Relaxed structures: Pm-3m CoAl(110) on I4/mmm SrGa4(112)

10 cells of CoAl(110) on 3 of SrGa4(112), with [2-21] along [1-31]; the film is strained by +4.1% and −1.3% in the plane and +0.0% along its normal. The learned potential PET-MAD placed the film on the substrate, for up to three pairs of terminations. DFT then relaxed up to 6 Å on each side of the interface, with the rest of the substrate held and the rest of the film rigid, and the same atoms of each slab alone.

The interface (60 Al, 60 Co, 60 Ga and 15 Sr atoms), relaxed in r2SCAN+rVV10:
195
Lattice="6.1659 6.2299 0 -12.3319 6.2299 0 0 0 38.4" pbc="T T F"
Ga -4.835 3.113 7.356
Ga 1.331 3.113 7.356
Ga -4.835 9.344 7.356
Sr -12.295 6.23 7.733
Sr -6.13 6.23 7.733
Sr 0.036 6.23 7.733
Ga -9.226 4.88 7.753
Ga -3.06 4.88 7.753
Ga 3.106 4.88 7.753
Ga -9.225 7.577 7.758
Ga -3.059 7.577 7.758
Ga 3.107 7.577 7.758
Ga -1.165 3.116 8.127
Ga -7.33 9.346 8.127
Ga -1.165 9.346 8.127
Ga -9.787 6.225 9.982
Ga -3.621 6.225 9.982
Ga 2.545 6.225 9.982
Ga -1.664 1.644 10.41
Ga -7.829 4.585 10.411
Ga -1.663 4.585 10.411
Ga 4.503 4.585 10.411
Ga -7.83 7.874 10.41
Ga -1.664 7.874 10.41
Sr -4.737 3.112 10.581
Sr 1.429 3.112 10.581
Sr -4.737 9.342 10.581
Ga -12.054 6.229 11.083
Ga -5.888 6.229 11.083
Ga 0.278 6.229 11.083
Ga -2.069 3.115 12.562
Ga -8.235 9.345 12.562
Ga -2.069 9.345 12.562
Ga -0.064 1.557 13.193
Ga -6.23 4.672 13.193
Ga -0.064 4.672 13.193
Sr -9.313 6.23 13.193
Sr -3.147 6.23 13.193
Sr 3.019 6.23 13.193
Ga -6.23 7.787 13.193
Ga -0.064 7.787 13.193
Ga -6.23 10.902 13.193
Ga -4.225 3.115 13.824
Ga 1.941 3.115 13.824
Ga -4.225 9.345 13.824
Ga -6.64 6.292 15.245
Ga -0.471 6.186 15.278
Ga 5.731 6.263 15.255
Ga -4.674 4.667 15.833
Sr -1.611 3.101 15.89
Ga 1.51 7.803 15.852
Ga -4.586 7.891 15.925
Sr -7.645 9.377 15.897
Ga -4.598 10.931 15.868
Ga 1.543 1.724 16.033
Ga 1.496 4.556 16.018
Sr -1.614 9.377 15.954
Ga -2.711 6.181 16.543
Ga 3.457 6.168 16.491
Ga -8.848 6.324 16.587
Ga -4.966 3.098 17.945
Ga -4.495 9.587 18.22
Sr 0.088 0.088 18.325
Ga 0.961 3.192 18.324
Sr -6.088 6.396 18.278
Sr 0.075 6.277 18.42
Ga 3.228 4.541 18.661
Ga -2.989 7.552 18.737
Ga 3.112 7.368 18.766
Ga -9.11 8.06 18.891
Ga -3.415 4.915 19.031
Ga -8.919 5.26 18.982
Ga -1.581 3.068 19.059
Ga -6.761 9.674 19.08
Ga -1.029 9.409 19.163
Co 2.033 3.361 20.868
Co -1.703 1.512 21.031
Co -4.111 6.434 20.959
Co -9.136 6.958 21.003
Co -5.445 8.89 21.032
Co -2.84 3.957 21.122
Al -5.36 4.26 21.051
Co -7.823 4.573 21.073
Al 3.238 5.569 21.098
Al 1.958 8.025 21.063
Al -2.923 8.635 21.137
Al -4.266 11.071 21.051
Co -6.674 11.362 21.095
Al 0.744 1.141 21.152
Al -0.362 3.717 21.154
Co 0.773 5.858 21.222
Al -1.653 6.149 21.169
Al -6.636 6.737 21.212
Co -0.463 8.314 21.189
Al -7.93 9.175 21.206
Al -3.526 5.209 23.05
Al 5.078 6.439 23.044
Al -4.771 7.674 23.038
Al -9.735 8.293 23.017
Co 0.159 2.391 23.104
Al -2.295 2.7 23.07
Co -4.753 3.037 23.098
Co 3.836 4.252 23.104
Al 1.419 4.562 23.064
Co -1.057 4.883 23.148
Co -5.994 5.489 23.113
Al -8.495 5.802 23.058
Co -10.953 6.106 23.098
Co 2.64 6.771 23.098
Al 0.17 7.076 23.125
Co -2.32 7.38 23.123
Co -7.258 7.978 23.133
Al -1.074 9.563 23.086
Co -3.563 9.868 23.083
Al -6.028 10.156 23.054
Al 0.776 1.138 25.075
Co -1.685 1.455 25.069
Co 2.009 3.316 25.058
Al -0.452 3.633 25.091
Co -2.919 3.951 25.073
Al -5.38 4.256 25.085
Co -7.862 4.57 25.07
Al 3.242 5.51 25.077
Co 0.783 5.817 25.081
Al -1.692 6.131 25.09
Co -4.162 6.439 25.064
Al -6.624 6.742 25.086
Co -9.093 7.058 25.061
Al 2.017 8.004 25.078
Co -0.459 8.318 25.085
Al -2.934 8.623 25.079
Co -5.398 8.926 25.06
Al -7.867 9.245 25.083
Al -4.165 11.108 25.079
Co -6.627 11.421 25.063
Co 0.16 2.39 27.06
Al -2.308 2.701 27.069
Co -4.773 3.013 27.06
Co 3.859 4.259 27.06
Al 1.391 4.57 27.069
Co -1.074 4.882 27.06
Al -3.542 5.193 27.069
Co -6.006 5.505 27.06
Al -8.475 5.816 27.069
Co -10.939 6.128 27.06
Al 5.091 6.439 27.069
Co 2.626 6.751 27.06
Al 0.158 7.062 27.069
Co -2.307 7.374 27.06
Al -4.775 7.685 27.069
Co -7.24 7.997 27.06
Al -9.708 8.308 27.069
Al -1.075 9.554 27.069
Co -3.54 9.866 27.06
Al -6.008 10.177 27.069
Co -1.691 1.455 29.018
Co 2.009 3.324 29.018
Co -2.924 3.947 29.018
Co -7.857 4.57 29.018
Co 0.776 5.816 29.018
Co -4.157 6.439 29.018
Co -9.09 7.062 29.018
Co -0.457 8.308 29.018
Co -5.39 8.931 29.018
Co -6.623 11.423 29.018
Al 0.774 1.143 29.057
Al -0.459 3.635 29.057
Al -5.392 4.258 29.057
Al 3.24 5.504 29.057
Al -1.693 6.127 29.057
Al -6.625 6.75 29.057
Al 2.007 7.996 29.057
Al -2.926 8.619 29.057
Al -7.859 9.242 29.057
Al -4.159 11.111 29.057
Co 0.162 2.391 30.95
Co -4.77 3.014 30.95
Co 3.862 4.26 30.95
Co -1.071 4.883 30.95
Co -6.004 5.506 30.95
Co -10.936 6.129 30.95
Co 2.629 6.752 30.95
Co -2.304 7.375 30.95
Co -7.237 7.998 30.95
Co -3.537 9.867 30.95
Al -2.306 2.702 31.093
Al 1.393 4.571 31.093
Al -3.539 5.194 31.093
Al -8.472 5.817 31.093
Al 5.093 6.44 31.093
Al 0.16 7.063 31.093
Al -4.773 7.686 31.093
Al -9.706 8.309 31.093
Al -1.073 9.555 31.093
Al -6.006 10.178 31.093

The strained slab of Pm-3m CoAl(110) alone (60 Al and 60 Co atoms), relaxed in r2SCAN+rVV10:
120
Lattice="6.1659 6.2299 0 -12.3319 6.2299 0 0 0 24" pbc="T T F"
Al 0.784 1.159 6.946
Al -0.45 3.651 6.946
Al -5.382 4.274 6.946
Al 3.25 5.52 6.946
Al -1.683 6.143 6.946
Al -6.615 6.766 6.946
Al 2.017 8.012 6.946
Al -2.916 8.635 6.946
Al -7.849 9.258 6.946
Al -4.149 11.127 6.946
Co -1.682 1.471 7.111
Co 2.017 3.34 7.111
Co -2.916 3.963 7.111
Co -7.848 4.586 7.111
Co 0.784 5.832 7.111
Co -4.149 6.455 7.111
Co -9.081 7.078 7.111
Co -0.449 8.324 7.111
Co -5.382 8.947 7.111
Co -6.615 11.439 7.111
Co 0.166 2.405 9.034
Al -2.301 2.716 9.006
Co -4.767 3.028 9.034
Co 3.866 4.274 9.034
Al 1.399 4.585 9.006
Co -1.067 4.897 9.034
Al -3.534 5.208 9.006
Co -6 5.52 9.034
Al -8.466 5.831 9.006
Co -10.933 6.143 9.034
Al 5.099 6.454 9.006
Co 2.633 6.766 9.034
Al 0.166 7.077 9.006
Co -2.3 7.389 9.034
Al -4.767 7.7 9.006
Co -7.233 8.012 9.034
Al -9.7 8.323 9.006
Al -1.067 9.569 9.006
Co -3.533 9.881 9.034
Al -6 10.192 9.006
Al 0.783 1.159 10.998
Co -1.684 1.47 11.009
Co 2.016 3.339 11.009
Al -0.451 3.651 10.998
Co -2.917 3.962 11.009
Al -5.384 4.274 10.998
Co -7.85 4.585 11.009
Al 3.249 5.519 10.998
Co 0.783 5.831 11.009
Al -1.684 6.143 10.998
Co -4.15 6.454 11.009
Al -6.617 6.766 10.998
Co -9.083 7.077 11.009
Al 2.016 8.011 10.998
Co -0.451 8.323 11.009
Al -2.917 8.634 10.998
Co -5.383 8.946 11.009
Al -7.85 9.257 10.998
Al -4.15 11.126 10.998
Co -6.617 11.438 11.009
Co 0.167 2.405 12.988
Al -2.301 2.716 12.997
Co -4.766 3.027 12.988
Co 3.866 4.274 12.988
Al 1.398 4.585 12.997
Co -1.067 4.896 12.988
Al -3.535 5.208 12.997
Co -5.999 5.519 12.988
Al -8.467 5.831 12.997
Co -10.932 6.143 12.988
Al 5.098 6.454 12.997
Co 2.633 6.765 12.988
Al 0.165 7.077 12.997
Co -2.3 7.388 12.988
Al -4.768 7.7 12.997
Co -7.233 8.011 12.988
Al -9.701 8.323 12.997
Al -1.068 9.569 12.997
Co -3.533 9.88 12.988
Al -6.001 10.192 12.997
Co -1.684 1.47 14.946
Co 2.016 3.339 14.946
Co -2.917 3.962 14.946
Co -7.849 4.585 14.946
Co 0.783 5.831 14.946
Co -4.15 6.454 14.946
Co -9.083 7.077 14.946
Co -0.45 8.322 14.946
Co -5.383 8.945 14.946
Co -6.616 11.438 14.946
Al 0.781 1.158 14.985
Al -0.452 3.65 14.985
Al -5.385 4.273 14.985
Al 3.247 5.519 14.985
Al -1.685 6.142 14.985
Al -6.618 6.765 14.985
Al 2.014 8.011 14.985
Al -2.919 8.634 14.985
Al -7.852 9.257 14.985
Al -4.152 11.126 14.985
Co 0.169 2.406 16.878
Co -4.763 3.029 16.878
Co 3.869 4.275 16.878
Co -1.064 4.898 16.878
Co -5.997 5.521 16.878
Co -10.929 6.144 16.878
Co 2.636 6.767 16.878
Co -2.297 7.39 16.878
Co -7.23 8.013 16.878
Co -3.53 9.882 16.878
Al -2.299 2.717 17.02
Al 1.4 4.585 17.02
Al -3.532 5.208 17.02
Al -8.465 5.832 17.02
Al 5.1 6.454 17.02
Al 0.167 7.077 17.02
Al -4.766 7.7 17.02
Al -9.698 8.323 17.02
Al -1.066 9.569 17.02
Al -5.999 10.193 17.02
